Relaxed structures: P63/mmc Ru(0001) on Pm-3n Mo3Ge(111)

7 cells of Ru(0001) on 1 of Mo3Ge(111), with [5-4-10] along [10-1]; the film is strained by −2.3% and −2.3% in the plane and +1.2% along its normal. The learned potential PET-MAD placed the film on the substrate, for up to three pairs of terminations. DFT then relaxed up to 6 Å on each side of the interface, with the rest of the substrate held and the rest of the film rigid, and the same atoms of each slab alone.

The interface (Ge9Mo27Ru42), relaxed in r2SCAN+rVV10:
78
Lattice="6.9746 0 0 -3.4873 6.0401 0 0 0 38.4" pbc="T T F"
Ge 3.486 6.038 6.961
Mo 4.251 0.513 7.689
Mo 1.83 2.096 7.689
Mo 4.395 3.415 7.688
Ge 0.001 4.024 8.248
Mo 1.775 0.06 8.925
Mo 6.036 1.503 8.924
Mo 2.657 4.476 8.927
Ge 3.491 2.014 9.778
Mo 0.87 2.528 10.385
Mo -1.73 4.024 10.387
Mo 0.863 5.527 10.386
Ge 0.002 0.001 11.066
Mo 2.615 0.485 11.797
Mo 5.248 2.022 11.797
Mo 2.599 3.532 11.798
Ge 0 4.027 12.513
Mo 5.231 0 13.224
Mo 0.872 1.51 13.224
Mo -2.615 4.53 13.224
Ge 3.488 2.013 13.911
Mo -0.872 2.504 14.625
Mo 1.755 4.032 14.624
Mo -0.882 5.545 14.625
Ge 0.001 0 15.398
Mo 4.355 0.53 16.059
Mo 1.772 2.006 16.058
Mo 4.341 3.505 16.056
Ge 0.001 4.026 16.652
Mo 1.729 0.006 17.54
Mo 6.107 1.492 17.538
Mo 2.63 4.537 17.538
Ge 3.489 2.011 18.358
Mo 0.982 2.668 18.727
Mo -1.664 3.857 18.73
Mo 0.689 5.549 18.729
Ru -3.483 6.038 19.942
Ru 4.53 0.899 20.812
Ru 2.006 1.672 20.813
Ru -0.49 2.538 20.804
Ru 3.934 3.473 20.814
Ru 1.541 4.344 20.808
Ru -1.038 5.202 20.803
Ru 1.002 2.865 22.893
Ru -1.5 3.746 22.895
Ru 0.512 5.473 22.896
Ru 1.469 0.284 22.955
Ru 6.006 1.13 22.955
Ru 3.492 2.014 22.952
Ru 3.002 4.633 22.958
Ru 0.004 0.002 25.08
Ru 4.488 0.864 25.073
Ru 1.997 1.726 25.075
Ru -0.495 2.595 25.074
Ru 3.989 3.452 25.074
Ru 1.494 4.312 25.076
Ru -0.988 5.177 25.074
Ru 1.499 0.291 27.236
Ru 5.983 1.154 27.236
Ru 3.492 2.017 27.236
Ru 1.001 2.88 27.236
Ru -1.49 3.742 27.236
Ru 2.994 4.605 27.236
Ru 0.503 5.468 27.236
Ru 0.006 0.003 29.404
Ru 4.49 0.866 29.404
Ru 1.999 1.728 29.404
Ru -0.492 2.591 29.404
Ru 3.992 3.454 29.404
Ru 1.501 4.317 29.404
Ru -0.99 5.18 29.404
Ru 1.501 0.292 31.486
Ru 5.984 1.155 31.486
Ru 3.494 2.018 31.486
Ru 1.003 2.881 31.486
Ru -1.488 3.744 31.486
Ru 2.995 4.607 31.486
Ru 0.504 5.47 31.486

The strained slab of P63/mmc Ru(0001) alone (Ru42), relaxed in r2SCAN+rVV10:
42
Lattice="6.9746 0 0 -3.4873 6.0401 0 0 0 24" pbc="T T F"
Ru 0.009 0 6.674
Ru 4.492 0.863 6.674
Ru 2.002 1.726 6.674
Ru -0.489 2.589 6.674
Ru 3.994 3.452 6.674
Ru 1.503 4.315 6.674
Ru -0.988 5.178 6.674
Ru 1.503 0.285 8.748
Ru 5.987 1.148 8.748
Ru 3.496 2.011 8.748
Ru 1.005 2.874 8.748
Ru -1.486 3.737 8.748
Ru 2.998 4.6 8.748
Ru 0.507 5.462 8.748
Ru 4.49 0.861 10.895
Ru 1.999 1.724 10.895
Ru -0.491 2.587 10.895
Ru 3.992 3.45 10.895
Ru 1.501 4.313 10.895
Ru -0.99 5.176 10.895
Ru -3.481 6.038 10.895
Ru 1.502 0.286 13.072
Ru 5.986 1.149 13.072
Ru 3.495 2.012 13.072
Ru 1.004 2.875 13.072
Ru -1.487 3.738 13.072
Ru 2.996 4.601 13.072
Ru 0.506 5.463 13.072
Ru 4.492 0.861 15.24
Ru 2.002 1.724 15.24
Ru -0.489 2.587 15.24
Ru 3.994 3.45 15.24
Ru 1.503 4.312 15.24
Ru -0.988 5.175 15.24
Ru -3.478 6.038 15.24
Ru 1.504 0.288 17.322
Ru 5.987 1.151 17.322
Ru 3.496 2.013 17.322
Ru 1.005 2.876 17.322
Ru -1.486 3.739 17.322
Ru 2.998 4.602 17.322
Ru 0.507 5.465 17.322

The interface (Ge9Mo27Ru42), relaxed in r2SCAN+rVV10:
78
Lattice="6.9746 0 0 -3.4873 6.0401 0 0 0 38.4" pbc="T T F"
Mo 4.186 0.536 7.163
Mo 1.884 2.137 7.162
Mo 4.403 3.345 7.167
Ge 0.003 4.023 7.574
Mo 1.764 0.048 8.324
Mo 6.054 1.497 8.325
Mo 2.651 4.495 8.327
Ge 3.491 2.011 9.247
Mo 0.861 2.529 9.76
Mo -1.724 4.032 9.761
Mo 0.866 5.518 9.763
Ge 0.002 0 10.455
Mo 2.605 0.478 11.196
Mo 5.259 2.017 11.194
Mo 2.598 3.544 11.195
Ge 0 4.027 11.902
Mo 5.231 0 12.614
Mo 0.872 1.51 12.614
Mo -2.615 4.53 12.614
Ge 3.487 2.013 13.325
Mo -0.864 2.522 14.037
Mo 1.737 4.034 14.038
Mo -0.872 5.529 14.037
Ge 0 0.002 14.751
Mo 4.348 0.521 15.449
Mo 1.764 2.015 15.449
Mo 4.347 3.506 15.45
Ge -0.001 4.027 16.18
Mo -0.842 1.572 16.821
Mo 2.548 4.525 16.822
Mo -1.708 5.985 16.818
Ge 3.488 2.014 17.618
Mo 0.957 2.615 18.343
Mo -1.7 3.907 18.346
Mo 0.74 5.561 18.346
Ge 0.002 0.003 18.705
Ru 3.487 2.016 20.178
Ru 5.438 0.316 20.635
Ru 1.041 1.177 20.636
Ru -0.989 2.874 20.571
Ru 1.494 3.751 20.568
Ru 3.981 4.553 20.635
Ru -0.508 5.464 20.571
Ru 0 0.003 22.72
Ru 2.513 0.87 22.722
Ru 4.965 1.745 22.72
Ru 0.511 2.594 22.698
Ru 2.982 3.433 22.72
Ru -1.499 4.304 22.697
Ru 0.987 5.19 22.698
Ru 3.487 2.016 24.832
Ru 5.479 0.29 24.852
Ru 0.995 1.153 24.853
Ru -0.992 2.878 24.854
Ru 1.494 3.746 24.852
Ru 3.986 4.605 24.852
Ru -0.502 5.465 24.853
Ru 0.001 0.004 27.019
Ru 2.492 0.867 27.019
Ru 4.983 1.73 27.019
Ru 0.499 2.593 27.019
Ru 2.99 3.456 27.019
Ru -1.494 4.319 27.019
Ru 0.997 5.182 27.019
Ru 5.48 0.293 29.187
Ru 0.996 1.156 29.187
Ru 3.487 2.019 29.187
Ru -0.997 2.882 29.187
Ru 1.494 3.744 29.187
Ru 3.985 4.607 29.187
Ru -0.498 5.47 29.187
Ru 0.001 0.006 31.269
Ru 2.492 0.869 31.269
Ru 4.983 1.732 31.269
Ru 0.5 2.595 31.269
Ru 2.99 3.458 31.269
Ru -1.493 4.321 31.269
Ru 0.998 5.184 31.269
